Relaxed structures: Sc3Hf2N4

A uniaxial stress strained Sc3Hf2N4 along [0001]. Positive strain is tensile. Indices refer to the conventional cell of the ordered crystal (R-3m). The atoms and the rest of the lattice relaxed, so that the only stress is the imposed one.

Sc3Hf2N4 (R-3m), relaxed in r2SCAN+D3(BJ)-ATM:
{"group": "R-3m", "cell": {"a": 3.19, "c": 39.25}, "sites": [["Hf", "6c", 0, 0, 0.3998], ["N", "6c", 0, 0, 0.0989], ["N", "6c", 0, 0, 0.3001], ["Sc", "3a", 0, 0, 0], ["Sc", "6c", 0, 0, 0.2029]]}

Sc3Hf2N4 (R-3m), -1% uniaxial strain along [0001], relaxed in r2SCAN:
{"group": "R-3m", "cell": {"a": 3.203, "c": 38.982}, "sites": [["Hf", "6c", 0, 0, 0.4], ["N", "6c", 0, 0, 0.0991], ["N", "6c", 0, 0, 0.3001], ["Sc", "3a", 0, 0, 0], ["Sc", "6c", 0, 0, 0.2027]]}

Sc3Hf2N4 (R-3m), -1% uniaxial strain along [0001], relaxed in PBEsol:
{"group": "R-3m", "cell": {"a": 3.182, "c": 38.71}, "sites": [["Hf", "6c", 0, 0, 0.3999], ["N", "6c", 0, 0, 0.0995], ["N", "6c", 0, 0, 0.3002], ["Sc", "3a", 0, 0, 0], ["Sc", "6c", 0, 0, 0.2027]]}

Sc3Hf2N4 (R-3m), -1% uniaxial strain along [0001], relaxed in r2SCAN+D3(BJ)-ATM:
{"group": "R-3m", "cell": {"a": 3.195, "c": 38.857}, "sites": [["Hf", "6c", 0, 0, 0.4], ["N", "6c", 0, 0, 0.0992], ["N", "6c", 0, 0, 0.3001], ["Sc", "3a", 0, 0, 0], ["Sc", "6c", 0, 0, 0.2025]]}

Sc3Hf2N4 (R-3m), -1% uniaxial strain along [0001], relaxed in HSE06:
{"group": "R-3m", "cell": {"a": 3.197, "c": 38.933}, "sites": [["Hf", "6c", 0, 0, 0.4], ["N", "6c", 0, 0, 0.0994], ["N", "6c", 0, 0, 0.3003], ["Sc", "3a", 0, 0, 0], ["Sc", "6c", 0, 0, 0.203]]}

Sc3Hf2N4 (R-3m), -0.5% uniaxial strain along [0001], relaxed in r2SCAN:
{"group": "R-3m", "cell": {"a": 3.2, "c": 39.179}, "sites": [["Hf", "6c", 0, 0, 0.3999], ["N", "6c", 0, 0, 0.0989], ["N", "6c", 0, 0, 0.3001], ["Sc", "3a", 0, 0, 0], ["Sc", "6c", 0, 0, 0.2029]]}

Sc3Hf2N4 (R-3m), -0.5% uniaxial strain along [0001], relaxed in PBEsol:
{"group": "R-3m", "cell": {"a": 3.179, "c": 38.906}, "sites": [["Hf", "6c", 0, 0, 0.3998], ["N", "6c", 0, 0, 0.0994], ["N", "6c", 0, 0, 0.3002], ["Sc", "3a", 0, 0, 0], ["Sc", "6c", 0, 0, 0.2029]]}

Sc3Hf2N4 (R-3m), -0.5% uniaxial strain along [0001], relaxed in r2SCAN+D3(BJ)-ATM:
{"group": "R-3m", "cell": {"a": 3.193, "c": 39.053}, "sites": [["Hf", "6c", 0, 0, 0.3999], ["N", "6c", 0, 0, 0.0991], ["N", "6c", 0, 0, 0.3001], ["Sc", "3a", 0, 0, 0], ["Sc", "6c", 0, 0, 0.2027]]}

Sc3Hf2N4 (R-3m), -0.5% uniaxial strain along [0001], relaxed in HSE06:
{"group": "R-3m", "cell": {"a": 3.195, "c": 39.13}, "sites": [["Hf", "6c", 0, 0, 0.4], ["N", "6c", 0, 0, 0.0992], ["N", "6c", 0, 0, 0.3003], ["Sc", "3a", 0, 0, 0], ["Sc", "6c", 0, 0, 0.2032]]}

Sc3Hf2N4 (R-3m), +0.5% uniaxial strain along [0001], relaxed in r2SCAN:
{"group": "R-3m", "cell": {"a": 3.196, "c": 39.573}, "sites": [["Hf", "6c", 0, 0, 0.3997], ["N", "6c", 0, 0, 0.0986], ["N", "6c", 0, 0, 0.3002], ["Sc", "3a", 0, 0, 0], ["Sc", "6c", 0, 0, 0.2033]]}

Sc3Hf2N4 (R-3m), +0.5% uniaxial strain along [0001], relaxed in PBEsol:
{"group": "R-3m", "cell": {"a": 3.174, "c": 39.297}, "sites": [["Hf", "6c", 0, 0, 0.3997], ["N", "6c", 0, 0, 0.0991], ["N", "6c", 0, 0, 0.3003], ["Sc", "3a", 0, 0, 0], ["Sc", "6c", 0, 0, 0.2033]]}

Sc3Hf2N4 (R-3m), +0.5% uniaxial strain along [0001], relaxed in r2SCAN+D3(BJ)-ATM:
{"group": "R-3m", "cell": {"a": 3.188, "c": 39.446}, "sites": [["Hf", "6c", 0, 0, 0.3998], ["N", "6c", 0, 0, 0.0988], ["N", "6c", 0, 0, 0.3002], ["Sc", "3a", 0, 0, 0], ["Sc", "6c", 0, 0, 0.2031]]}

Sc3Hf2N4 (R-3m), +0.5% uniaxial strain along [0001], relaxed in HSE06:
{"group": "R-3m", "cell": {"a": 3.19, "c": 39.523}, "sites": [["Hf", "6c", 0, 0, 0.3998], ["N", "6c", 0, 0, 0.0989], ["N", "6c", 0, 0, 0.3004], ["Sc", "3a", 0, 0, 0], ["Sc", "6c", 0, 0, 0.2036]]}

Sc3Hf2N4 (R-3m), +1% uniaxial strain along [0001], relaxed in r2SCAN:
{"group": "R-3m", "cell": {"a": 3.193, "c": 39.77}, "sites": [["Hf", "6c", 0, 0, 0.3996], ["N", "6c", 0, 0, 0.0985], ["N", "6c", 0, 0, 0.3002], ["Sc", "3a", 0, 0, 0], ["Sc", "6c", 0, 0, 0.2035]]}

Sc3Hf2N4 (R-3m), +1% uniaxial strain along [0001], relaxed in PBEsol:
{"group": "R-3m", "cell": {"a": 3.172, "c": 39.492}, "sites": [["Hf", "6c", 0, 0, 0.3996], ["N", "6c", 0, 0, 0.0989], ["N", "6c", 0, 0, 0.3003], ["Sc", "3a", 0, 0, 0], ["Sc", "6c", 0, 0, 0.2035]]}

Sc3Hf2N4 (R-3m), +1% uniaxial strain along [0001], relaxed in r2SCAN+D3(BJ)-ATM:
{"group": "R-3m", "cell": {"a": 3.185, "c": 39.642}, "sites": [["Hf", "6c", 0, 0, 0.3997], ["N", "6c", 0, 0, 0.0986], ["N", "6c", 0, 0, 0.3002], ["Sc", "3a", 0, 0, 0], ["Sc", "6c", 0, 0, 0.2033]]}

Sc3Hf2N4 (R-3m), +1% uniaxial strain along [0001], relaxed in HSE06:
{"group": "R-3m", "cell": {"a": 3.188, "c": 39.72}, "sites": [["Hf", "6c", 0, 0, 0.3997], ["N", "6c", 0, 0, 0.0988], ["N", "6c", 0, 0, 0.3005], ["Sc", "3a", 0, 0, 0], ["Sc", "6c", 0, 0, 0.2039]]}

Sc3Hf2N4 (R-3m), +1% uniaxial strain along [0001], other dimensions held, relaxed in r2SCAN:
{"group": "R-3m", "cell": {"a": 3.198, "c": 39.77}, "sites": [["Hf", "6c", 0, 0, 0.3996], ["N", "6c", 0, 0, 0.0984], ["N", "6c", 0, 0, 0.3002], ["Sc", "3a", 0, 0, 0], ["Sc", "6c", 0, 0, 0.2036]]}

Sc3Hf2N4 (R-3m), +1% uniaxial strain along [0001], other dimensions held, relaxed in PBEsol:
{"group": "R-3m", "cell": {"a": 3.177, "c": 39.492}, "sites": [["Hf", "6c", 0, 0, 0.3995], ["N", "6c", 0, 0, 0.0989], ["N", "6c", 0, 0, 0.3003], ["Sc", "3a", 0, 0, 0], ["Sc", "6c", 0, 0, 0.2036]]}

Sc3Hf2N4 (R-3m), +1% uniaxial strain along [0001], other dimensions held, relaxed in r2SCAN+D3(BJ)-ATM:
{"group": "R-3m", "cell": {"a": 3.19, "c": 39.642}, "sites": [["Hf", "6c", 0, 0, 0.3996], ["N", "6c", 0, 0, 0.0986], ["N", "6c", 0, 0, 0.3002], ["Sc", "3a", 0, 0, 0], ["Sc", "6c", 0, 0, 0.2033]]}

Sc3Hf2N4 (R-3m), +1% uniaxial strain along [0001], other dimensions held, relaxed in HSE06:
{"group": "R-3m", "cell": {"a": 3.192, "c": 39.72}, "sites": [["Hf", "6c", 0, 0, 0.3997], ["N", "6c", 0, 0, 0.0987], ["N", "6c", 0, 0, 0.3005], ["Sc", "3a", 0, 0, 0], ["Sc", "6c", 0, 0, 0.2039]]}
